Relaxed structures: Pt(001) on NaTaO3(120) (orthorhombic perovskite structure)

The metal film is strained to fit the substrate, and the learned potential PET-MAD placed it. DFT then relaxed the substrate's upper half and the film's two nearest planes, with the rest of the film rigid.

The substrate's slab alone (12 Na, 36 O and 12 Ta atoms), relaxed in r2SCAN+rVV10:
60
Lattice="0 5.4348 0 -13.4578 0 0 0 0 28.6383" pbc="T T F"
O -7.505 2.394 5.5
O -0.742 2.778 5.554
Na -9.677 2.643 6.118
Na -2.933 2.764 6.199
O -9.87 4.863 6.743
O -3.122 0.544 6.775
O -5.266 4.085 6.868
Ta -13.196 2.761 7.011
Ta -6.6 2.755 6.979
O -11.685 1.618 7.057
O -12.685 4.512 7.475
O -5.806 1.216 7.7
Ta -10.954 5.404 8.044
Ta -4.253 5.406 8.034
Na -1.227 0.015 8.257
O -7.878 3.179 8.258
O -0.876 2.279 8.396
Na -7.748 0.028 8.475
O -3.192 3.898 8.657
O -9.702 1.158 8.953
O -10.445 3.878 9.247
O -3.39 1.219 9.373
O -5.603 4.974 9.793
O -12.241 0.422 9.888
Na -12.334 2.703 10.043
Ta -9.039 2.717 9.982
Ta -2.276 2.718 9.986
Na -5.39 2.648 10.107
O -1.087 4.294 10.298
O -7.465 1.577 10.545
O -8.154 4.291 10.793
O -1.098 1.559 11.022
Na -10.237 5.359 11.232
Ta -13.341 0 11.332
Ta -6.578 5.434 11.333
Na -3.277 5.421 11.273
O -3.371 3.144 11.431
O -10.006 2.264 11.531
O -12.278 3.905 11.934
O -5.159 1.152 12.069
O -5.927 3.864 12.357
O -12.375 1.147 12.663
Na -7.914 2.787 12.872
O -1.269 5.02 12.95
Na -0.956 2.74 13.049
O -7.709 0.477 13.061
Ta -11.376 2.703 13.279
Ta -4.677 2.679 13.269
O -9.944 4.117 13.512
O -2.941 1.811 13.864
O -3.957 4.348 14.226
Ta -2.45 0.049 14.308
Ta -9.021 0.1 14.311
O -10.213 1.56 14.461
O -12.538 3.209 14.541
O -5.754 2.146 14.575
Na -5.967 5.34 15.149
Na -12.782 5.396 15.118
O -1.491 0.006 15.794
O -8.137 5.012 15.754

The strained film alone (40 Pt atoms), relaxed in r2SCAN+rVV10:
40
Lattice="0 5.4348 0 -13.4578 0 0 0 0 28.6383" pbc="T T F"
Pt -13.101 0.321 16.705
Pt -13.099 3.039 16.703
Pt -10.646 1.679 16.985
Pt -2.104 1.67 16.989
Pt -10.636 4.397 16.988
Pt -2.101 4.388 16.985
Pt -7.749 1.676 17.055
Pt -4.995 1.676 17.054
Pt -7.753 4.394 17.055
Pt -4.997 4.392 17.054
Pt -9.109 0.317 18.99
Pt -6.372 0.315 19.037
Pt -3.635 0.316 18.991
Pt -9.11 3.034 18.991
Pt -6.371 3.033 19.037
Pt -3.634 3.033 18.989
Pt -11.778 0.322 19.069
Pt -0.966 0.313 19.069
Pt -11.777 3.039 19.068
Pt -0.965 3.031 19.067
Pt -13.101 1.676 21.061
Pt -10.409 1.676 21.061
Pt -7.717 1.676 21.061
Pt -5.026 1.676 21.061
Pt -2.334 1.676 21.061
Pt -13.101 4.394 21.061
Pt -10.409 4.394 21.061
Pt -7.717 4.394 21.061
Pt -5.026 4.394 21.061
Pt -2.334 4.394 21.061
Pt -11.755 0.318 23.024
Pt -9.063 0.318 23.024
Pt -6.372 0.318 23.024
Pt -3.68 0.318 23.024
Pt -0.989 0.318 23.024
Pt -11.755 3.035 23.024
Pt -9.063 3.035 23.024
Pt -6.372 3.035 23.024
Pt -3.68 3.035 23.024
Pt -0.989 3.035 23.024

The substrate's slab alone (12 Na, 36 O and 12 Ta atoms), relaxed in r2SCAN+rVV10:
60
Lattice="0 5.4348 0 -13.4578 0 0 0 0 28.6383" pbc="T T F"
O -7.505 2.394 5.5
O -0.742 2.778 5.554
Na -9.677 2.643 6.118
Na -2.933 2.764 6.199
O -9.87 4.863 6.743
O -3.122 0.544 6.775
O -5.266 4.085 6.868
Ta -13.196 2.761 7.011
Ta -6.6 2.755 6.979
O -11.685 1.618 7.057
O -12.685 4.512 7.475
O -5.806 1.216 7.7
Ta -10.954 5.404 8.044
Ta -4.253 5.406 8.034
Na -1.227 0.015 8.257
O -7.878 3.179 8.258
O -0.876 2.279 8.396
Na -7.748 0.028 8.475
O -3.192 3.898 8.657
O -9.702 1.158 8.953
O -10.445 3.878 9.247
O -3.39 1.219 9.373
O -5.603 4.974 9.793
O -12.241 0.422 9.888
Na -12.334 2.703 10.043
Ta -9.039 2.717 9.982
Ta -2.276 2.718 9.986
Na -5.39 2.648 10.107
O -1.087 4.294 10.298
O -7.465 1.577 10.545
O -8.15 4.285 10.798
O -1.111 1.55 11.015
Na -10.223 5.365 11.213
Ta -6.574 0.001 11.337
Ta -13.34 5.434 11.332
Na -3.271 5.428 11.279
O -3.373 3.147 11.429
O -10.014 2.254 11.523
O -12.225 3.939 11.944
O -5.169 1.164 12.07
O -5.91 3.881 12.374
O -12.432 1.192 12.65
Na -7.868 2.751 12.836
O -1.271 4.989 12.932
O -7.738 0.469 13.06
Na -0.934 2.726 13.052
Ta -11.362 2.692 13.284
Ta -4.658 2.686 13.275
O -9.817 3.946 13.611
O -2.927 1.787 13.837
Ta -9.017 0.043 14.335
Ta -2.413 0.041 14.311
O -3.922 4.33 14.266
O -10.349 1.376 14.446
O -12.493 3.259 14.544
O -5.737 2.145 14.578
Na -12.685 0.036 15.134
Na -5.94 5.361 15.19
O -1.414 0.065 15.772
O -8.114 5.114 15.812

The strained film alone (40 Pt atoms), relaxed in r2SCAN+rVV10:
40
Lattice="0 5.4348 0 -13.4578 0 0 0 0 28.6383" pbc="T T F"
Pt -10.939 0.337 17.925
Pt -8.247 0.337 17.925
Pt -5.555 0.337 17.925
Pt -2.864 0.337 17.925
Pt -0.172 0.337 17.925
Pt -10.939 3.054 17.925
Pt -8.247 3.054 17.925
Pt -5.555 3.054 17.925
Pt -2.864 3.054 17.925
Pt -0.172 3.054 17.925
Pt -12.284 1.699 19.918
Pt -9.593 1.699 19.918
Pt -6.901 1.699 19.918
Pt -4.21 1.699 19.918
Pt -1.518 1.699 19.918
Pt -12.284 4.416 19.918
Pt -9.593 4.416 19.918
Pt -6.901 4.416 19.918
Pt -4.21 4.416 19.918
Pt -1.518 4.416 19.918
Pt -10.938 0.344 21.937
Pt -8.246 0.344 21.937
Pt -5.555 0.344 21.937
Pt -2.863 0.344 21.937
Pt -0.172 0.344 21.937
Pt -10.938 3.061 21.937
Pt -8.246 3.061 21.937
Pt -5.555 3.061 21.937
Pt -2.863 3.061 21.937
Pt -0.172 3.061 21.937
Pt -12.284 1.703 23.9
Pt -9.592 1.703 23.9
Pt -6.901 1.703 23.9
Pt -4.209 1.703 23.9
Pt -1.517 1.703 23.9
Pt -12.284 4.42 23.9
Pt -9.592 4.42 23.9
Pt -6.901 4.42 23.9
Pt -4.209 4.42 23.9
Pt -1.517 4.42 23.9
